Relaxed structures from a DFT study of AlH2(N(CH3)3) adsorbed on W(110)

They can include metastable forms and reference structures, such as a clean host or a free molecule. Learned potentials proposed many of the starting structures, and made any amorphous part.

A slab (AlC3H11NW64), relaxed in rev-vdW-DF2 with the first 32 atoms held:
80
Lattice="10.9878 0 0 -3.6626 10.3594 0 0 0 25" pbc="T T F"
W 0 0 6
W 2.747 0 6
W 5.494 0 6
W 8.241 0 6
W -0.916 2.59 6
W 1.831 2.59 6
W 4.578 2.59 6
W 7.325 2.59 6
W -1.831 5.18 6
W 0.916 5.18 6
W 3.663 5.18 6
W 6.41 5.18 6
W -2.747 7.769 6
W 0 7.769 6
W 2.747 7.769 6
W 5.494 7.769 6
W 0.916 1.295 8.243
W 3.663 1.295 8.243
W 6.41 1.295 8.243
W 9.156 1.295 8.243
W 0 3.885 8.243
W 2.747 3.885 8.243
W 5.494 3.885 8.243
W 8.241 3.885 8.243
W -0.916 6.475 8.243
W 1.831 6.475 8.243
W 4.578 6.475 8.243
W 7.325 6.475 8.243
W -1.831 9.064 8.243
W 0.916 9.064 8.243
W 3.663 9.064 8.243
W 6.41 9.064 8.243
W 0.009 0.011 10.473
W 8.252 0.003 10.489
W -0.918 2.597 10.492
W 1.831 2.59 10.496
W 4.583 2.585 10.492
W 7.324 2.592 10.483
W 0.908 5.18 10.492
W 3.655 5.167 10.473
W 6.402 5.185 10.496
W 9.152 5.183 10.485
W -0.002 7.77 10.483
W 2.748 7.758 10.489
W 5.487 7.774 10.475
W 8.233 7.774 10.496
W -0.91 10.357 10.492
W 1.837 10.355 10.488
W 9.147 1.308 12.649
W 1.816 6.479 12.649
W 0.921 1.305 12.652
W 3.667 1.292 12.664
W 6.411 1.291 12.67
W -0.004 3.888 12.661
W 2.739 3.876 12.652
W 5.499 3.857 12.657
W 8.233 3.889 12.662
W 4.567 6.427 12.726
W -0.922 6.481 12.662
W 7.346 6.459 12.654
W -1.804 9.068 12.657
W 0.92 9.065 12.67
W 3.629 9.088 12.674
W 6.451 9.091 12.726
H 4.767 6.268 14.568
H 6.669 8.953 14.567
Al 5.125 8.03 14.652
N 4.984 8.129 16.646
H 2.864 8.159 16.577
H 4.291 10.133 16.58
H 3.586 6.534 16.729
H 6.059 9.956 16.738
H 6.003 6.289 16.914
H 7.051 7.739 16.917
C 3.663 7.578 17.058
C 5.091 9.555 17.063
C 6.086 7.332 17.248
H 3.563 7.636 18.155
H 5 9.627 18.159
H 6.023 7.375 18.348

A slab (AlC3H11NW64), relaxed in rev-vdW-DF2 with the first 32 atoms held:
80
Lattice="10.9878 0 0 -3.6626 10.3594 0 0 0 25" pbc="T T F"
W 0 0 6
W 2.747 0 6
W 5.494 0 6
W 8.241 0 6
W -0.916 2.59 6
W 1.831 2.59 6
W 4.578 2.59 6
W 7.325 2.59 6
W -1.831 5.18 6
W 0.916 5.18 6
W 3.663 5.18 6
W 6.41 5.18 6
W -2.747 7.769 6
W 0 7.769 6
W 2.747 7.769 6
W 5.494 7.769 6
W 0.916 1.295 8.243
W 3.663 1.295 8.243
W 6.41 1.295 8.243
W 9.156 1.295 8.243
W 0 3.885 8.243
W 2.747 3.885 8.243
W 5.494 3.885 8.243
W 8.241 3.885 8.243
W -0.916 6.475 8.243
W 1.831 6.475 8.243
W 4.578 6.475 8.243
W 7.325 6.475 8.243
W -1.831 9.064 8.243
W 0.916 9.064 8.243
W 3.663 9.064 8.243
W 6.41 9.064 8.243
W 5.505 0.003 10.489
W 8.25 0.011 10.473
W -0.915 2.59 10.496
W 1.836 2.585 10.492
W 4.577 2.592 10.483
W 7.323 2.597 10.492
W 0.908 5.168 10.473
W 3.656 5.185 10.496
W 6.405 5.183 10.485
W 9.149 5.18 10.492
W 0.001 7.758 10.489
W 2.74 7.774 10.474
W 5.487 7.774 10.496
W 8.239 7.77 10.483
W -3.657 10.357 10.492
W -0.91 10.355 10.488
W 6.401 1.309 12.649
W -0.931 6.479 12.649
W 0.92 1.292 12.664
W 3.664 1.291 12.67
W 9.162 1.306 12.652
W -0.008 3.877 12.652
W 2.752 3.857 12.657
W 5.486 3.889 12.662
W 8.237 3.888 12.661
W 1.82 6.427 12.726
W 4.599 6.46 12.653
W 7.318 6.481 12.662
W -1.827 9.065 12.67
W 0.883 9.088 12.675
W 3.704 9.091 12.726
W 6.438 9.069 12.657
H 2.017 6.268 14.568
H 3.924 8.956 14.565
Al 2.382 8.029 14.651
H 0.137 8.145 16.596
N 2.256 8.127 16.646
H 1.554 10.127 16.59
H 0.868 6.525 16.744
H 3.324 9.959 16.728
H 3.286 6.29 16.904
H 4.327 7.745 16.896
C 0.943 7.57 17.072
C 2.361 9.552 17.063
C 3.368 7.334 17.237
H 0.853 7.629 18.168
H 2.283 9.624 18.16
H 3.316 7.376 18.338

A slab (AlC3H11NW64), relaxed in rev-vdW-DF2 with the first 32 atoms held:
80
Lattice="10.9878 0 0 -3.6626 10.3594 0 0 0 25" pbc="T T F"
W 0 0 6
W 2.747 0 6
W 5.494 0 6
W 8.241 0 6
W -0.916 2.59 6
W 1.831 2.59 6
W 4.578 2.59 6
W 7.325 2.59 6
W -1.831 5.18 6
W 0.916 5.18 6
W 3.663 5.18 6
W 6.41 5.18 6
W -2.747 7.769 6
W 0 7.769 6
W 2.747 7.769 6
W 5.494 7.769 6
W 0.916 1.295 8.243
W 3.663 1.295 8.243
W 6.41 1.295 8.243
W 9.156 1.295 8.243
W 0 3.885 8.243
W 2.747 3.885 8.243
W 5.494 3.885 8.243
W 8.241 3.885 8.243
W -0.916 6.475 8.243
W 1.831 6.475 8.243
W 4.578 6.475 8.243
W 7.325 6.475 8.243
W -1.831 9.064 8.243
W 0.916 9.064 8.243
W 3.663 9.064 8.243
W 6.41 9.064 8.243
W 5.481 0.006 10.483
W 8.231 0.005 10.493
W 10.984 0 10.487
W -0.906 2.589 10.484
W 1.845 2.579 10.499
W 4.589 2.587 10.495
W 7.342 2.604 10.465
W 0.919 5.174 10.486
W 3.659 5.181 10.487
W 6.405 5.187 10.493
W 9.153 5.175 10.494
W -0.01 7.747 10.46
W 2.747 7.769 10.491
W 5.487 7.775 10.494
W 8.235 7.772 10.494
W -0.921 10.348 10.486
W 5.494 3.917 12.641
W 8.251 3.902 12.642
W 0.887 8.993 12.633
W 0.897 1.295 12.669
W 6.468 1.341 12.693
W 9.189 1.299 12.654
W 0.008 3.888 12.659
W 2.748 3.897 12.669
W -0.909 6.486 12.654
W 1.841 6.46 12.671
W 4.572 6.487 12.668
W 7.328 6.483 12.671
W -1.848 9.064 12.66
W 3.645 9.051 12.686
W 6.391 9.066 12.667
W 3.605 1.321 12.763
H 6.45 1.419 14.548
Al 5.15 0.2 14.603
H 3.716 1.358 14.611
H 2.727 8.515 16.355
H 0.295 8.559 16.42
H 3.656 10.022 16.583
N 1.547 10.263 16.585
H -0.564 10.094 16.719
C 2.764 9.467 16.903
H 4.362 1.796 17.026
H 6.149 1.761 16.983
C 0.326 9.505 16.977
C 5.252 1.21 17.294
H 2.81 9.276 17.988
H 0.345 9.307 18.061
H 5.275 1.044 18.383

A slab (AlC3H11NW64), relaxed in rev-vdW-DF2 with the first 32 atoms held:
80
Lattice="10.9878 0 0 -3.6626 10.3594 0 0 0 25" pbc="T T F"
W 0 0 6
W 2.747 0 6
W 5.494 0 6
W 8.241 0 6
W -0.916 2.59 6
W 1.831 2.59 6
W 4.578 2.59 6
W 7.325 2.59 6
W -1.831 5.18 6
W 0.916 5.18 6
W 3.663 5.18 6
W 6.41 5.18 6
W -2.747 7.769 6
W 0 7.769 6
W 2.747 7.769 6
W 5.494 7.769 6
W 0.916 1.295 8.243
W 3.663 1.295 8.243
W 6.41 1.295 8.243
W 9.156 1.295 8.243
W 0 3.885 8.243
W 2.747 3.885 8.243
W 5.494 3.885 8.243
W 8.241 3.885 8.243
W -0.916 6.475 8.243
W 1.831 6.475 8.243
W 4.578 6.475 8.243
W 7.325 6.475 8.243
W -1.831 9.064 8.243
W 0.916 9.064 8.243
W 3.663 9.064 8.243
W 6.41 9.064 8.243
W 0.009 0.009 10.486
W 2.765 0.017 10.46
W -0.917 2.593 10.487
W 1.827 2.594 10.494
W 4.581 2.594 10.494
W 7.329 2.582 10.484
W 0.908 5.185 10.494
W 3.654 5.181 10.493
W 6.402 5.159 10.466
W 9.148 5.187 10.494
W 0.001 7.77 10.491
W 2.745 7.773 10.487
W 5.501 7.76 10.495
W 8.23 7.779 10.483
W 1.837 10.358 10.486
W 4.592 10.351 10.498
W 5.481 3.869 12.642
W 4.548 6.464 12.641
W -1.774 9.115 12.633
W 0.91 1.311 12.66
W 3.654 1.286 12.654
W 6.409 1.287 12.659
W 9.15 1.313 12.669
W -0.007 3.902 12.667
W 2.74 3.88 12.671
W 8.248 3.853 12.655
W 7.301 6.404 12.693
W -0.91 6.496 12.687
W 1.817 6.476 12.668
W 0.933 9.06 12.671
W 3.651 9.06 12.669
W 6.366 9.111 12.761
H 7.217 6.398 14.549
Al 7.935 8.029 14.604
H 6.366 8.997 14.608
H -0.745 7.464 16.372
H -1.508 9.774 16.424
H -1.91 6.131 16.604
N -2.765 8.074 16.587
H -3.232 10.141 16.703
C -1.646 7.15 16.918
H 6.723 6.629 16.981
H 6.162 8.325 17.015
C -2.408 9.467 16.974
C 6.983 7.65 17.29
H -1.456 7.171 18.004
H -2.224 9.514 18.06
H 7.142 7.68 18.38

A slab (AlC3H11NW64), relaxed in rev-vdW-DF2 with the first 32 atoms held:
80
Lattice="10.9878 0 0 -3.6626 10.3594 0 0 0 25" pbc="T T F"
W 0 0 6
W 2.747 0 6
W 5.494 0 6
W 8.241 0 6
W -0.916 2.59 6
W 1.831 2.59 6
W 4.578 2.59 6
W 7.325 2.59 6
W -1.831 5.18 6
W 0.916 5.18 6
W 3.663 5.18 6
W 6.41 5.18 6
W -2.747 7.769 6
W 0 7.769 6
W 2.747 7.769 6
W 5.494 7.769 6
W 0.916 1.295 8.243
W 3.663 1.295 8.243
W 6.41 1.295 8.243
W 9.156 1.295 8.243
W 0 3.885 8.243
W 2.747 3.885 8.243
W 5.494 3.885 8.243
W 8.241 3.885 8.243
W -0.916 6.475 8.243
W 1.831 6.475 8.243
W 4.578 6.475 8.243
W 7.325 6.475 8.243
W -1.831 9.064 8.243
W 0.916 9.064 8.243
W 3.663 9.064 8.243
W 6.41 9.064 8.243
W 5.484 0.002 10.48
W 8.232 0.003 10.497
W -0.908 2.588 10.492
W 1.84 2.582 10.492
W 4.587 2.589 10.49
W 7.336 2.603 10.469
W 0.921 5.172 10.485
W 3.661 5.178 10.483
W 6.408 5.188 10.49
W 9.155 5.177 10.493
W -0.008 7.756 10.47
W 2.744 7.771 10.495
W 5.488 7.773 10.489
W 8.235 7.771 10.492
W -0.922 10.352 10.491
W 7.321 10.358 10.485
W 5.492 3.903 12.647
W 8.257 3.901 12.645
W 0.911 1.294 12.669
W 3.626 1.298 12.702
W 6.455 1.345 12.704
W 9.185 1.296 12.655
W 0.015 3.894 12.659
W 2.758 3.876 12.67
W 1.844 6.444 12.673
W -0.921 6.485 12.653
W 4.588 6.47 12.659
W 7.328 6.48 12.665
W 0.88 9.013 12.689
W 3.671 9.049 12.69
W -1.843 9.075 12.661
W 6.393 9.064 12.665
H 2.1 8.083 13.809
H 6.656 1.285 14.545
Al 5.209 0.24 14.63
H 3.242 8.739 16.271
H 7.552 0.028 16.497
H 0.849 8.332 16.459
N 1.773 10.236 16.601
H -0.261 9.675 16.832
C 3.13 9.672 16.84
H 6.043 1.868 16.998
C 0.735 9.261 17.034
H 4.283 1.578 17.126
C 5.277 1.159 17.337
H 3.263 9.469 17.916
H 0.847 9.056 18.112
H 5.383 0.985 18.421
